Relaxed point defects in GeS (Pnma)

Each is one defect in a periodic cell, named by the atoms that it adds and removes. Nearby atoms may have rearranged, and its site needn't be the most stable one. Unless it was free, the lattice is the bulk crystal's, which may come from another functional.

Cu in place of one Ge atom (CuGe23S24, charge -2, atomic moments summing to 0.6 μB), relaxed in r2SCAN+rVV10:
48
Lattice="0 -3.6045 -8.8481 0 -10.8135 0 -10.5729 0 -4.424" pbc="T T T"
Ge -9.386 -9.926 -12.656
Ge -9.389 -6.265 -12.651
Cu -9.694 -13.508 -12.539
S -9.08 -11.665 -11.101
S -8.969 -8.092 -11.117
S -9.069 -4.516 -11.113
Ge -6.732 -4.457 -10.666
Ge -6.751 -11.694 -10.646
Ge -6.596 -8.08 -10.55
S -6.893 -9.9 -8.971
S -6.872 -6.263 -8.982
S -6.952 -2.684 -9.026
S -3.268 -11.795 -8.758
S -3.544 -8.142 -8.809
S -3.235 -4.481 -8.755
Ge -9.249 -9.901 -8.47
Ge -9.227 -6.28 -8.478
Ge -9.282 -2.708 -8.435
Ge -3.868 -9.997 -7.267
Ge -3.868 -6.286 -7.269
Ge -3.885 -2.745 -7.239
S -8.99 -11.721 -6.863
S -8.962 -8.079 -6.864
S -8.972 -4.498 -6.831
S -1.626 -9.909 -6.467
S -1.64 -6.338 -6.447
S -1.673 -2.729 -6.337
Ge -6.692 -8.144 -6.064
Ge -6.683 -4.468 -6.089
Ge -6.712 -11.607 -6.047
Ge -1.364 -11.72 -4.842
Ge -1.39 -8.115 -4.848
Ge -1.413 -4.545 -4.714
S -7.399 -9.878 -4.589
S -7.073 -6.289 -4.531
S -7.077 -2.666 -4.523
S -3.715 -11.714 -4.3
S -3.741 -8.165 -4.31
S -3.785 -4.561 -4.349
Ge -3.929 -9.954 -2.657
Ge -3.959 -6.359 -2.696
Ge -3.927 -2.745 -2.712
S -1.508 -9.908 -2.283
S -1.602 -2.743 -2.273
S -1.622 -6.325 -2.233
Ge -1.241 -4.513 -0.725
Ge -0.85 -8.38 -0.561
Ge -0.788 -0.6 -0.561

Cu in place of one Ge atom (CuGe23S24, atomic moments summing to 0.8 μB), relaxed in r2SCAN+rVV10:
48
Lattice="0 -3.6045 -8.8481 0 -10.8135 0 -10.5729 0 -4.424" pbc="T T T"
Cu -8.745 -13.525 -12.149
S -8.896 -8.113 -11.181
S -8.956 -11.611 -11.109
S -8.98 -4.619 -11.11
Ge -6.63 -11.649 -10.517
Ge -6.552 -8.09 -10.504
Ge -6.626 -4.531 -10.535
S -6.95 -2.693 -8.97
S -6.907 -9.865 -8.883
S -6.877 -6.303 -8.902
S -3.652 -11.74 -8.813
S -3.663 -8.132 -8.815
S -3.649 -4.529 -8.817
Ge -9.249 -9.898 -8.362
Ge -9.227 -6.318 -8.38
Ge -9.268 -2.7 -8.373
Ge -4.048 -9.946 -7.241
Ge -4.045 -6.341 -7.246
Ge -4.032 -2.733 -7.239
S -8.929 -11.711 -6.794
S -8.949 -8.099 -6.757
S -8.934 -4.511 -6.797
S -1.721 -9.901 -6.559
S -1.715 -6.306 -6.568
S -1.711 -2.696 -6.566
Ge -6.609 -11.7 -6.127
Ge -6.605 -8.106 -6.12
Ge -6.606 -4.489 -6.115
Ge -1.362 -11.706 -4.992
Ge -1.374 -8.098 -4.977
Ge -1.343 -4.496 -4.995
S -6.981 -9.914 -4.639
S -6.945 -2.683 -4.552
S -6.921 -6.3 -4.54
S -3.685 -11.731 -4.36
S -3.694 -8.113 -4.357
S -3.662 -4.513 -4.342
Ge -9.256 -6.319 -3.891
Ge -9.284 -2.708 -3.887
Ge -4.033 -9.929 -2.779
Ge -4.009 -6.322 -2.764
Ge -3.988 -2.716 -2.762
S -1.683 -9.914 -2.174
S -1.661 -6.324 -2.135
S -1.638 -2.69 -2.131
Ge -1.293 -8.132 -0.567
Ge -1.306 -4.511 -0.558
Ge -1.291 -0.874 -0.565
